Relaxed point defects in In2Al4O9 (P-3c1)

Each is one defect in a periodic cell, named by the atoms that it adds and removes. Nearby atoms may have rearranged, and its site needn't be the most stable one. Unless it was free, the lattice is the bulk crystal's, which may come from another functional.

One interstitial Na atom (Al24In12NaO54), relaxed in r2SCAN with the lattice free:
91
Lattice="0 0.0001 -13.8153 7.5356 4.3507 -13.8153 7.5356 -4.3507 13.8153" pbc="T T T"
In 7.495 4.315 -25.7
In 7.529 4.329 -22.672
O 8.581 2.743 -21.807
Al 5.016 2.88 -20.507
Al 10.039 2.88 -20.536
O 6.638 2.5 -19.566
In 7.55 4.246 -18.828
Al 2.583 1.4 -18.077
Al 12.485 1.376 -18.077
Al 7.514 1.514 -18.077
O 5.854 1.424 -17.223
O 10.854 1.428 -17.228
O 8.374 2.901 -17.228
Al 5.016 2.88 -16.289
Al 10.039 2.88 -16.315
O 4.182 1.685 -14.866
O 9.165 1.689 -14.908
O 6.468 2.756 -14.866
Al 2.543 1.43 -13.941
Al 12.531 1.396 -13.941
Al 7.508 1.465 -13.941
Al 10.039 2.88 -13.587
Al 5.016 2.88 -13.541
O 3.108 0.073 -12.703
O 11.073 1.586 -12.703
O 8.401 2.632 -12.703
O 8.125 0.126 -12.57
O 13.076 0.077 -12.609
O 6.093 1.652 -12.609
In 5.019 0.016 -11.885
In 10.069 -0.04 -11.885
Al 2.494 1.416 -11.206
Al 7.545 1.428 -11.206
Al 12.544 1.446 -11.206
O 6.675 -0.011 -10.352
O 1.674 -0.031 -10.339
O 11.719 -0.011 -10.312
O 4.168 1.43 -10.312
O 9.208 1.442 -10.339
O 6.696 2.872 -10.312
Al 5.016 2.88 -9.492
Al 10.039 2.88 -9.504
In 5.013 -0.021 -8.857
In 10.04 -0.018 -8.857
O 6.05 -1.672 -8.072
O 8.091 -0.089 -8.072
O 11.09 -1.605 -7.956
O 3.115 -0.139 -7.992
O 13.165 -0.137 -7.956
O 5.863 1.683 -7.956
O 10.887 1.686 -7.992
Al 2.505 1.412 -7.128
Al 7.543 1.441 -7.128
Al 12.535 1.438 -7.128
Al 7.528 -1.47 -7.019
O 4.155 -1.774 -5.82
O 9.026 -1.619 -5.815
O 6.907 -0.098 -5.815
O 1.941 0.111 -5.82
O 12.069 0.125 -5.751
O 8.951 1.603 -5.82
O 3.875 1.666 -5.751
In 4.931 0.002 -5.012
In 10.101 0.042 -5.012
Al 7.528 -1.47 -4.577
O 8.381 -2.874 -3.658
O 5.885 -1.508 -3.658
O 8.317 -0.029 -3.658
O 10.871 -1.468 -3.408
O 3.354 -0.038 -3.413
O 13.394 -0.016 -3.408
Na 7.528 -1.47 -2.19
In 9.998 -0.069 -1.901
In 5.078 -0.032 -1.901
O 3.973 -1.632 -1.093
O 11.933 -0.151 -1.05
O 1.909 -0.118 -1.093
O 6.674 -2.793 -0.786
O 9.099 -1.548 -0.786
O 6.809 -0.07 -0.786
Al 7.528 -1.47 0.353
O 8.611 -2.785 1.245
O 5.847 -1.751 1.245
O 10.949 -1.79 1.207
O 6.69 -2.939 3.464
O 4.165 -1.471 3.477
O 9.218 -1.462 3.464
Al 7.528 -1.47 4.151
O 8.442 -2.649 5.743
O 6.649 -2.694 8.001
In 7.506 -4.311 11.914
